Relaxed structures: Pnma Sb2S3(100) on Pm-3m PbTiO3(110)

1 cell of Sb2S3(100) on 2 of PbTiO3(110), with [010] along [001]; the film is strained by +2.4% and −0.9% in the plane and −0.9% along its normal. The learned potential PET-MAD placed the film on the substrate, for up to three pairs of terminations. DFT then relaxed up to 6 Å on each side of the interface, with the rest of the substrate held and the rest of the film rigid, and the same atoms of each slab alone.

The interface (42 O, 14 Pb, 24 S, 16 Sb and 14 Ti atoms), relaxed in r2SCAN+rVV10:
110
Lattice="3.9296 0 0 0 11.1145 0 0 0 56" pbc="T T F"
O 1.977 3.833 6.702
O 1.977 9.391 6.702
Pb 0.018 4.952 7.161
Pb 0.018 10.509 7.161
O 0.009 2.857 8.157
O 0.009 8.415 8.157
Ti 1.98 2.837 8.336
Ti 1.98 8.394 8.336
O 1.974 1.226 9.312
O 1.974 6.783 9.312
O 1.962 4.083 9.609
O 1.962 9.64 9.609
Ti 2.053 0.149 10.812
Ti 2.053 5.706 10.812
Pb 0.044 3.034 11.028
O 3.922 5.512 10.951
Pb 0.044 8.591 11.028
O 3.922 11.069 10.951
O 1.965 1.389 12.271
O 1.965 4.168 12.271
O 1.965 6.947 12.271
O 1.965 9.725 12.271
Pb 0 0 13.66
O 0 2.779 13.66
Ti 1.965 2.779 13.66
Pb 0 5.557 13.66
O 0 8.336 13.66
Ti 1.965 8.336 13.66
O 1.965 1.389 15.049
O 1.965 4.168 15.049
O 1.965 6.947 15.049
O 1.965 9.725 15.049
O 0 0 16.439
Ti 1.965 0 16.439
Pb 0 2.779 16.439
O 0 5.557 16.439
Ti 1.965 5.557 16.439
Pb 0 8.336 16.439
O 1.965 1.389 17.828
O 1.965 4.168 17.828
O 1.965 6.947 17.828
O 1.965 9.725 17.828
Pb 0 0 19.217
O 0 2.779 19.217
Ti 1.965 2.779 19.217
Pb 0 5.557 19.217
O 0 8.336 19.217
Ti 1.965 8.336 19.217
O 1.956 1.375 20.625
O 1.942 4.175 20.571
O 1.951 9.692 20.571
O 1.952 6.933 20.672
Pb 0.043 8.489 21.863
Ti 2.007 0.103 22.004
O 3.907 5.459 22.035
Ti 2.017 5.562 22.016
O 3.919 11.018 21.969
Pb 0.044 2.909 22.068
O 1.949 3.954 23.25
O 1.947 9.582 23.251
O 1.947 1.149 23.521
O 1.931 6.652 23.614
Ti 2.041 8.362 24.532
O 3.901 8.144 24.595
O 3.928 2.644 24.759
Pb 0.067 0.194 24.88
Ti 1.985 2.963 24.872
Pb 0.029 5.628 24.962
O 1.959 4.34 25.945
O 1.906 9.278 26.15
S 1.96 1.196 26.86
S 3.881 7.351 27.779
Sb 0.087 2.65 28.105
Sb 1.92 8.945 28.075
S 1.994 4.023 29.407
S 0.02 1.166 30.047
Sb 0.004 5.988 30.512
S 1.946 7.466 31.216
Sb 2.259 2.602 31.484
S 0.021 4.357 32.393
S 1.786 10.064 33.307
Sb 3.755 8.358 33.959
S 3.757 1.699 34.245
S 1.79 6.604 35.072
Sb 1.792 0.471 35.332
Sb 3.758 4.342 35.931
S 3.755 9.351 36.212
S 1.794 3.145 37.037
Sb 1.793 7.583 37.333
S 3.755 5.867 37.962
S 1.794 0.308 38.982
Sb 3.754 2.013 39.634
S 3.753 8.672 39.929
S 1.793 3.768 40.748
Sb 1.79 9.901 41.01
Sb 3.754 6.026 41.612
S 3.757 1.031 41.893
S 1.788 7.235 42.702
Sb 1.79 2.79 43.004
S 3.756 4.509 43.645
S 1.789 10.106 44.638
Sb 3.75 8.358 45.297
S 3.753 1.73 45.663
S 1.794 6.651 46.375
Sb 1.789 0.409 46.697
Sb 3.754 4.147 47.356
S 3.754 9.392 47.525
S 1.789 3.078 48.544
Sb 1.79 7.51 48.653
S 3.754 5.894 49.313

The strained slab of Pnma Sb2S3(100) alone (24 S and 16 Sb atoms), relaxed in r2SCAN+rVV10:
40
Lattice="3.9296 0 0 0 11.1145 0 0 0 35.84" pbc="T T F"
S 1.83 0.276 7.084
Sb 3.792 1.893 7.741
S 3.794 8.576 7.853
S 1.823 3.776 8.867
Sb 1.829 9.646 9.04
Sb 3.791 5.907 9.694
S 3.797 1.035 10.021
S 1.826 7.228 10.729
Sb 1.813 2.742 11.097
S 3.79 4.491 11.753
S 1.827 9.988 12.751
Sb 3.796 8.281 13.402
S 3.798 1.623 13.689
S 1.831 6.527 14.515
Sb 1.833 0.395 14.775
Sb 3.798 4.266 15.375
S 3.796 9.275 15.656
S 1.835 3.069 16.481
Sb 1.833 7.506 16.776
S 3.796 5.791 17.406
S 1.835 0.231 18.426
Sb 3.795 1.937 19.077
S 3.794 8.596 19.373
S 1.833 3.692 20.191
Sb 1.83 9.825 20.454
Sb 3.795 5.949 21.056
S 3.798 0.954 21.336
S 1.829 7.159 22.146
Sb 1.83 2.714 22.448
S 3.797 4.432 23.088
S 1.829 10.03 24.082
Sb 3.791 8.282 24.74
S 3.794 1.654 25.106
S 1.835 6.575 25.819
Sb 1.83 0.332 26.141
Sb 3.795 4.071 26.8
S 3.795 9.316 26.968
S 1.83 3.001 27.987
Sb 1.831 7.434 28.096
S 3.795 5.818 28.756
